Relaxed structures: Pm-3m TmIn3(110) on I-42d AgAlSe2(101)

4 cells of TmIn3(110) on 3 of AgAlSe2(101), with [1-1-2] along [1-3-1]; the film is strained by −1.6% and −3.7% in the plane and +2.2% along its normal. The learned potential PET-MAD placed the film on the substrate, for up to three pairs of terminations. DFT then relaxed up to 6 Å on each side of the interface, with the rest of the substrate held and the rest of the film rigid, and the same atoms of each slab alone.

The interface (24 Ag, 24 Al, 48 In, 48 Se and 16 Tm atoms), relaxed in r2SCAN+rVV10:
160
Lattice="8.9642 6.2045 0 -8.9642 6.2045 0 0 0 46.08" pbc="T T F"
Se -7.383 6.733 6.515
Se -1.407 6.733 6.515
Se 4.569 6.733 6.515
Se -4.319 4.367 7.339
Se 1.657 4.367 7.339
Se -1.331 10.572 7.339
Al 2.615 2.254 7.623
Al -0.373 8.458 7.623
Al 5.603 8.458 7.623
Al -2.96 6.144 8.175
Al 3.016 6.144 8.175
Al 0.028 12.348 8.175
Se -1.349 1.885 8.762
Se -4.338 8.09 8.762
Se 1.639 8.09 8.762
Ag 0.173 3.979 9.468
Ag -2.815 10.183 9.468
Ag 3.161 10.183 9.468
Se -7.697 5.691 10.194
Se -1.721 5.691 10.194
Se 4.255 5.691 10.194
Ag -5.964 7.609 10.781
Ag 0.012 7.609 10.781
Ag 5.988 7.609 10.781
Se -4.482 3.408 11.685
Se 1.494 3.408 11.685
Se -1.494 9.613 11.685
Al -2.988 5.214 12.148
Al 2.988 5.214 12.148
Al 0 11.418 12.148
Se -1.276 0.92 12.803
Se -4.264 7.125 12.803
Se 1.712 7.125 12.803
Al 0 2.831 13.458
Al -2.988 9.036 13.458
Al 2.988 9.036 13.458
Se -1.494 4.637 13.922
Se 4.482 4.637 13.922
Se 1.494 10.842 13.922
Ag -5.976 6.653 14.767
Ag 0 6.653 14.767
Ag 5.976 6.653 14.767
Se 1.276 2.359 15.422
Se -1.712 8.564 15.422
Se 4.264 8.564 15.422
Ag -2.988 4.27 16.077
Ag 2.988 4.27 16.077
Ag 0 10.475 16.077
Se -4.482 6.286 16.922
Se 1.494 6.286 16.922
Se 7.47 6.286 16.922
Al 0 1.887 17.386
Al -2.988 8.092 17.386
Al 2.988 8.092 17.386
Se -1.276 3.798 18.041
Se 4.7 3.798 18.041
Se 1.712 10.003 18.041
Al -5.976 5.709 18.695
Al 0 5.709 18.695
Al 5.976 5.709 18.695
Se 1.494 1.311 19.159
Se -1.494 7.515 19.159
Se 4.482 7.515 19.159
Ag -2.988 3.326 20.005
Ag 2.988 3.326 20.005
Ag 0 9.531 20.005
Se -4.7 5.237 20.659
Se 1.276 5.237 20.659
Se 7.252 5.237 20.659
Ag 3.059 7.048 21.31
Ag -2.826 6.963 21.361
Ag 0.233 0.769 21.473
Se -1.409 2.856 22
Se -4.383 9.036 21.995
Se 1.628 9.153 22.031
Al -0.003 4.691 22.589
Al 5.976 4.668 22.596
Al -5.878 4.743 22.723
Se 4.692 6.577 23.289
Se -1.257 6.557 23.388
Se -7.177 6.574 23.581
Al 0.083 8.555 23.705
Al -2.928 2.333 23.755
Al 3.185 2.308 23.832
Se 1.668 4.151 24.238
Se -1.397 10.336 24.314
Se -4.47 3.981 24.561
Ag 3.147 6.115 25.425
Se -1.461 1.693 25.476
Ag -2.805 5.848 25.62
Se -4.32 8.234 25.72
Se 0.983 8.174 25.866
Ag 1.059 1.179 26.569
Ag 0.944 10.754 26.576
Ag 0.973 4.197 26.775
Ag 5.422 6.935 26.798
Tm -1.77 8.855 26.754
Tm 3.164 8.854 27.651
In -5.818 5.747 27.867
In -1.255 5.86 27.886
Tm -1.333 2.681 27.969
Tm 3.29 2.661 28.025
In 7.755 5.558 28.035
In 3.208 5.757 28.118
In 5.552 4.265 29.445
In -3.554 4.36 29.351
In 0.882 7.398 29.417
In 0.952 1.092 29.537
In -3.359 7.413 29.48
In 0.934 4.279 29.611
In 5.426 7.411 29.617
In 0.996 10.36 29.585
In -1.292 2.733 31.224
In 3.274 2.732 31.229
In -1.246 8.945 31.175
In 3.252 8.956 31.172
Tm -1.27 5.822 31.288
Tm 3.246 5.825 31.287
Tm 7.704 5.85 31.329
Tm -5.72 5.874 31.253
In 0.997 1.227 32.839
In -3.507 4.269 32.819
In 0.994 7.42 32.803
In 0.993 4.292 32.889
In 5.485 4.265 32.855
In -3.48 7.39 32.867
In 5.468 7.39 32.908
In 1.002 10.494 32.856
Tm -1.247 2.739 34.501
Tm 3.235 2.739 34.501
In -5.729 5.841 34.501
In -1.247 5.841 34.501
In 3.235 5.841 34.501
In 7.717 5.841 34.501
Tm -1.247 8.944 34.501
Tm 3.235 8.944 34.501
In 0.994 1.226 36.211
In -3.49 4.253 36.209
In 0.992 4.253 36.209
In 5.474 4.253 36.209
In -3.488 7.431 36.211
In 0.994 7.431 36.211
In 5.476 7.431 36.211
In 0.992 10.458 36.209
Tm -5.73 5.839 37.747
Tm -1.248 5.839 37.747
Tm 3.234 5.839 37.747
Tm 7.716 5.839 37.747
In -1.251 2.739 38.048
In 3.232 2.739 38.048
In -1.251 8.944 38.048
In 3.232 8.944 38.048
In 0.99 1.236 39.527
In -3.488 4.239 39.531
In 0.994 4.239 39.531
In 5.476 4.239 39.531
In -3.492 7.441 39.527
In 0.99 7.441 39.527
In 5.472 7.441 39.527
In 0.994 10.443 39.531

The strained slab of Pm-3m TmIn3(110) alone (48 In and 16 Tm atoms), relaxed in r2SCAN+rVV10:
64
Lattice="8.9642 6.2045 0 -8.9642 6.2045 0 0 0 25.6" pbc="T T F"
In -5.724 5.892 6.917
In -1.241 5.892 6.917
In 3.24 5.892 6.917
In 7.723 5.892 6.916
Tm -1.241 2.79 7.228
Tm 3.24 2.79 7.228
Tm -1.241 8.994 7.228
Tm 3.24 8.994 7.228
In 1 1.183 8.622
In -3.482 4.396 8.62
In 0.999 4.396 8.622
In 5.482 4.396 8.62
In -3.482 7.388 8.62
In 1 7.388 8.622
In 5.482 7.388 8.621
In 1 10.601 8.622
In -1.242 2.79 10.366
In 3.241 2.79 10.366
In -1.242 8.994 10.366
In 3.242 8.994 10.367
Tm -5.723 5.892 10.453
Tm -1.241 5.892 10.453
Tm 3.241 5.892 10.453
Tm 7.723 5.892 10.453
In 1 1.257 11.992
In -3.482 4.322 11.992
In 1 4.322 11.992
In 5.482 4.322 11.992
In -3.482 7.462 11.992
In 1 7.462 11.992
In 5.482 7.462 11.992
In 1 10.526 11.992
Tm -1.241 2.789 13.642
Tm 3.241 2.789 13.642
In -5.723 5.892 13.642
In -1.241 5.892 13.642
In 3.241 5.892 13.642
In 7.724 5.892 13.642
Tm -1.241 8.994 13.642
Tm 3.241 8.994 13.642
In 1 1.277 15.352
In -3.484 4.304 15.351
In 0.998 4.304 15.351
In 5.48 4.304 15.351
In -3.482 7.481 15.352
In 1 7.481 15.352
In 5.482 7.481 15.352
In 0.998 10.508 15.351
Tm -5.724 5.889 16.888
Tm -1.242 5.889 16.888
Tm 3.24 5.889 16.888
Tm 7.722 5.889 16.888
In -1.244 2.789 17.19
In 3.238 2.789 17.19
In -1.244 8.994 17.19
In 3.238 8.994 17.19
In 0.996 1.287 18.668
In -3.482 4.289 18.673
In 1 4.289 18.673
In 5.482 4.289 18.673
In -3.486 7.491 18.668
In 0.996 7.491 18.668
In 5.478 7.491 18.668
In 1 10.493 18.673

The interface (24 Ag, 24 Al, 48 In, 48 Se and 16 Tm atoms), relaxed in r2SCAN+rVV10:
160
Lattice="8.9642 6.2045 0 -8.9642 6.2045 0 0 0 48" pbc="T T F"
Se -2.108 2.917 7.387
Se 3.868 2.917 7.387
Se 0.88 9.122 7.387
Ag -0.241 1.438 7.982
Ag -3.229 7.642 7.982
Ag 2.747 7.642 7.982
Ag -0.334 4.197 8.76
Ag 5.642 4.197 8.76
Ag 2.654 10.402 8.76
Se -7.333 6.631 9.247
Se -1.357 6.631 9.247
Se 4.619 6.631 9.247
Al -2.907 2.38 9.531
Al 3.069 2.38 9.531
Al 0.081 8.584 9.531
Se -4.24 4.245 10.31
Se 1.736 4.245 10.31
Se -1.252 10.45 10.31
Al -2.987 6.187 10.954
Al 2.989 6.187 10.954
Al 0.001 12.392 10.954
Se -1.502 1.778 11.409
Se -4.49 7.982 11.409
Se 1.486 7.982 11.409
Ag 0 3.775 12.255
Ag -2.988 9.979 12.255
Ag 2.988 9.979 12.255
Se -7.688 5.686 12.91
Se -1.712 5.686 12.91
Se 4.264 5.686 12.91
Ag -5.976 7.597 13.564
Ag 0 7.597 13.564
Ag 5.976 7.597 13.564
Se -4.482 3.408 14.41
Se 1.494 3.408 14.41
Se -1.494 9.613 14.41
Al -2.988 5.214 14.874
Al 2.988 5.214 14.874
Al 0 11.418 14.874
Se -1.276 0.92 15.528
Se -4.264 7.125 15.528
Se 1.712 7.125 15.528
Al 0 2.831 16.183
Al -2.988 9.036 16.183
Al 2.988 9.036 16.183
Se -1.494 4.637 16.647
Se 4.482 4.637 16.647
Se 1.494 10.842 16.647
Ag -5.976 6.653 17.492
Ag 0 6.653 17.492
Ag 5.976 6.653 17.492
Se 1.276 2.359 18.147
Se -1.712 8.564 18.147
Se 4.264 8.564 18.147
Ag -2.988 4.27 18.802
Ag 2.988 4.27 18.802
Ag 0 10.475 18.802
Se -4.482 6.286 19.647
Se 1.494 6.286 19.647
Se 7.47 6.286 19.647
Al 0 1.887 20.111
Al -2.988 8.092 20.111
Al 2.988 8.092 20.111
Se -1.276 3.798 20.766
Se 4.7 3.798 20.766
Se 1.712 10.003 20.766
Al -5.976 5.709 21.42
Al 0 5.709 21.42
Al 5.976 5.709 21.42
Se 1.494 1.311 21.884
Se -1.494 7.515 21.884
Se 4.482 7.515 21.884
Ag -0.063 9.568 22.686
Ag -2.98 3.338 22.773
Ag 2.993 3.334 22.791
Se 7.337 5.37 23.326
Se -4.668 5.305 23.352
Se 1.253 5.253 23.393
Ag 3.081 7.085 24.108
Ag 0.248 0.929 24.188
Ag -2.648 6.982 24.258
Se -4.275 9.036 24.766
Se 1.45 9.079 24.802
Se -1.434 2.848 24.898
Al -6.068 4.754 25.195
Al 6.042 4.755 25.207
Al 0.011 4.695 25.359
Se 4.688 6.478 26.181
Se -7.093 6.674 26.213
Se -1.177 6.503 26.497
Al -2.995 2.298 26.648
Se -4.47 4.19 26.827
Se 1.858 4.249 26.827
Al -5.447 8.508 26.846
Al 0.15 8.638 26.797
Se -1.302 10.652 26.962
Tm -8.026 5.7 28.769
Tm 5.744 5.637 28.887
Tm -3.23 5.688 28.865
In -3.614 8.736 28.913
Tm 1.001 5.764 29.007
In 0.996 2.535 29.094
In 1.275 8.85 29.156
In -3.098 2.501 29.277
In 3.412 7.244 30.433
In -5.584 4.213 30.53
In 3.34 4.176 30.499
In -5.645 7.209 30.481
In -1.157 7.364 30.517
In -1.075 4.186 30.616
In -1.072 0.981 30.715
In -1.098 10.343 30.663
In -7.8 5.735 32.226
In -3.336 5.747 32.24
Tm -3.356 2.632 32.326
In 1.125 5.75 32.261
In 5.586 5.7 32.253
Tm -3.406 8.825 32.266
Tm 1.149 8.827 32.333
Tm 1.155 2.646 32.371
In -1.11 1.061 33.904
In -5.586 4.192 33.891
In -1.108 4.203 33.905
In 3.373 4.201 33.891
In -5.583 7.257 33.879
In -1.119 7.272 33.874
In 3.372 7.265 33.875
In -1.12 10.387 33.892
In -3.353 2.626 35.541
In 1.129 2.626 35.541
Tm -7.835 5.728 35.541
Tm -3.353 5.728 35.541
Tm 1.129 5.728 35.541
Tm 5.611 5.728 35.541
In -3.353 8.83 35.541
In 1.129 8.83 35.541
In -1.114 1.038 37.25
In -5.596 7.242 37.25
In -1.114 7.242 37.25
In 3.368 7.242 37.25
In -5.594 4.215 37.252
In -1.112 4.215 37.252
In 3.37 4.215 37.252
In -1.112 10.42 37.252
Tm -3.354 2.623 38.787
Tm 1.128 2.623 38.787
Tm -3.354 8.828 38.787
Tm 1.128 8.828 38.787
In -7.839 5.728 39.089
In -3.356 5.728 39.089
In 1.126 5.728 39.089
In 5.608 5.728 39.089
In -1.112 1.023 40.572
In -5.598 4.226 40.567
In -1.116 4.226 40.567
In 3.366 4.226 40.567
In -5.594 7.228 40.572
In -1.112 7.228 40.572
In 3.37 7.228 40.572
In -1.116 10.43 40.567

The interface (24 Ag, 24 Al, 48 In, 48 Se and 16 Tm atoms), relaxed in r2SCAN+rVV10:
160
Lattice="8.9642 6.2045 0 -8.9642 6.2045 0 0 0 48" pbc="T T F"
Se -7.383 6.733 7.434
Se -1.407 6.733 7.434
Se 4.569 6.733 7.434
Se -4.319 4.367 8.258
Se 1.657 4.367 8.258
Se -1.331 10.572 8.258
Al 2.615 2.254 8.542
Al -0.373 8.458 8.542
Al 5.603 8.458 8.542
Al -2.96 6.144 9.094
Al 3.016 6.144 9.094
Al 0.028 12.348 9.094
Se -1.349 1.885 9.681
Se -4.338 8.09 9.681
Se 1.639 8.09 9.681
Ag 0.173 3.979 10.386
Ag -2.815 10.183 10.386
Ag 3.161 10.183 10.386
Se -7.697 5.691 11.113
Se -1.721 5.691 11.113
Se 4.255 5.691 11.113
Ag -5.964 7.609 11.7
Ag 0.012 7.609 11.7
Ag 5.988 7.609 11.7
Se -4.482 3.408 12.603
Se 1.494 3.408 12.603
Se -1.494 9.613 12.603
Al -2.988 5.214 13.067
Al 2.988 5.214 13.067
Al 0 11.418 13.067
Se -1.276 0.92 13.722
Se -4.264 7.125 13.722
Se 1.712 7.125 13.722
Al 0 2.831 14.377
Al -2.988 9.036 14.377
Al 2.988 9.036 14.377
Se -1.494 4.637 14.84
Se 4.482 4.637 14.84
Se 1.494 10.842 14.84
Ag -5.976 6.653 15.686
Ag 0 6.653 15.686
Ag 5.976 6.653 15.686
Se 1.276 2.359 16.34
Se -1.712 8.564 16.34
Se 4.264 8.564 16.34
Ag -2.988 4.27 16.995
Ag 2.988 4.27 16.995
Ag 0 10.475 16.995
Se -4.482 6.286 17.841
Se 1.494 6.286 17.841
Se 7.47 6.286 17.841
Al 0 1.887 18.305
Al -2.988 8.092 18.305
Al 2.988 8.092 18.305
Se -1.276 3.798 18.959
Se 4.7 3.798 18.959
Se 1.712 10.003 18.959
Al -5.976 5.709 19.614
Al 0 5.709 19.614
Al 5.976 5.709 19.614
Se 1.494 1.311 20.078
Se -1.494 7.515 20.078
Se 4.482 7.515 20.078
Ag -2.988 3.326 20.923
Ag 2.988 3.326 20.923
Ag 0 9.531 20.923
Se -4.7 5.237 21.578
Se 1.276 5.237 21.578
Se 7.252 5.237 21.578
Ag -2.934 7.072 22.216
Ag 0.164 0.798 22.335
Ag 3.033 7.099 22.25
Se -1.405 2.874 22.959
Se -4.422 9.117 22.959
Se 1.528 9.124 23.065
Al 0.024 4.703 23.544
Al 5.983 4.739 23.545
Al -5.885 4.693 23.587
Se -1.361 6.542 24.212
Se 4.701 6.654 24.256
Se -7.229 6.511 24.4
Al 3.044 2.315 24.711
Al -0.101 8.53 24.727
Al -2.796 2.28 24.811
Se 1.698 4.242 25.22
Se -4.269 4.148 25.343
Se -1.457 10.422 25.297
Se -1.147 1.614 26.395
Ag 3.333 6.315 26.493
Ag -2.599 6.174 26.617
Se -4.523 8.064 26.565
Se 0.853 7.85 26.774
Ag 2.619 9.718 26.845
Ag 0.762 11.859 26.915
Ag 5.585 4.103 27.377
Ag 0.767 3.518 27.615
In -1.332 8.066 28.585
In -1.38 5.032 28.804
In -5.961 8.184 28.831
In -1.601 2.058 28.917
In 3.184 4.975 28.862
In -5.819 5.185 28.899
In 3.409 7.98 28.886
In -1.317 11.293 28.894
In -3.603 6.649 30.31
In 0.898 6.631 30.321
In -8.151 6.653 30.356
Tm 0.928 9.689 30.496
Tm 0.888 3.521 30.634
In 5.437 6.59 30.552
Tm -3.506 9.692 30.589
Tm -3.636 3.534 30.72
In -5.879 5.134 32.138
In -1.339 5.139 32.115
In 3.135 5.11 32.142
In -5.818 8.179 32.202
In -1.299 8.159 32.182
In 3.101 8.155 32.213
In -1.297 11.283 32.171
In -1.342 1.98 32.257
In 0.911 3.547 33.826
Tm -3.587 6.637 33.831
In -3.566 9.749 33.812
In 0.905 9.746 33.797
In -3.616 3.551 33.858
Tm -8.075 6.644 33.87
Tm 0.897 6.625 33.866
Tm 5.384 6.643 33.853
In -1.341 1.988 35.481
In -5.823 5.09 35.481
In -1.341 5.09 35.481
In 3.141 5.09 35.481
In -5.823 8.192 35.481
In -1.341 8.192 35.481
In 3.141 8.192 35.481
In -1.341 11.295 35.481
Tm -3.58 3.538 37.071
Tm 0.902 3.538 37.071
In -8.065 6.641 37.133
In -3.583 6.641 37.133
In 0.9 6.641 37.133
In 5.382 6.641 37.133
Tm -3.58 9.743 37.071
Tm 0.902 9.743 37.071
In -1.343 2.035 38.878
In -5.825 5.048 38.873
In -1.343 5.048 38.873
In 3.139 5.048 38.873
In -5.826 8.239 38.878
In -1.343 8.239 38.878
In 3.138 8.239 38.878
In -1.343 11.253 38.873
Tm -8.067 6.642 40.341
Tm -3.585 6.642 40.341
Tm 0.897 6.642 40.341
Tm 5.38 6.642 40.341
In -3.581 3.54 40.532
In 0.901 3.54 40.532
In -3.581 9.745 40.532
In 0.901 9.745 40.532

The strained slab of Pm-3m TmIn3(110) alone (48 In and 16 Tm atoms), relaxed in r2SCAN+rVV10:
64
Lattice="8.9642 6.2045 0 -8.9642 6.2045 0 0 0 25.6" pbc="T T F"
In -1.359 1.948 6.956
In -5.833 5.121 6.96
In -1.349 5.123 6.959
In 3.138 5.125 6.957
In -5.832 8.154 6.958
In -1.349 8.155 6.96
In 3.138 8.153 6.957
In -1.361 11.328 6.956
In -8.077 6.638 8.416
In -3.592 6.639 8.422
In 0.893 6.639 8.421
In 5.372 6.639 8.44
Tm -3.591 3.537 8.754
Tm 0.89 3.536 8.75
Tm -3.592 9.74 8.754
Tm 0.89 9.741 8.752
In -1.349 1.932 10.272
In -5.834 5.143 10.271
In -1.35 5.143 10.271
In 3.13 5.142 10.273
In -5.835 8.134 10.27
In -1.351 8.135 10.272
In 3.13 8.136 10.273
In -1.35 11.347 10.272
In -3.592 3.537 11.931
In 0.89 3.537 11.931
In -3.592 9.741 11.931
In 0.89 9.742 11.931
Tm -8.074 6.639 12.008
Tm -3.592 6.639 12.008
Tm 0.89 6.639 12.009
Tm 5.373 6.639 12.008
In -1.351 1.986 13.616
In -5.833 5.088 13.616
In -1.351 5.088 13.616
In 3.131 5.088 13.616
In -5.833 8.191 13.616
In -1.351 8.191 13.616
In 3.131 8.191 13.616
In -1.351 11.293 13.616
Tm -3.59 3.537 15.207
Tm 0.892 3.537 15.207
Tm -3.59 9.741 15.207
Tm 0.892 9.741 15.207
In -8.074 6.64 15.269
In -3.592 6.64 15.269
In 0.89 6.64 15.269
In 5.372 6.64 15.269
In -1.353 2.033 17.014
In -5.835 5.046 17.009
In -1.353 5.046 17.009
In 3.129 5.046 17.009
In -5.835 8.237 17.014
In -1.353 8.237 17.014
In 3.129 8.237 17.014
In -1.353 11.251 17.009
Tm -8.076 6.64 18.477
Tm -3.594 6.64 18.477
Tm 0.888 6.64 18.477
Tm 5.37 6.64 18.477
In -3.591 3.539 18.667
In 0.891 3.539 18.667
In -3.591 9.743 18.667
In 0.891 9.743 18.667
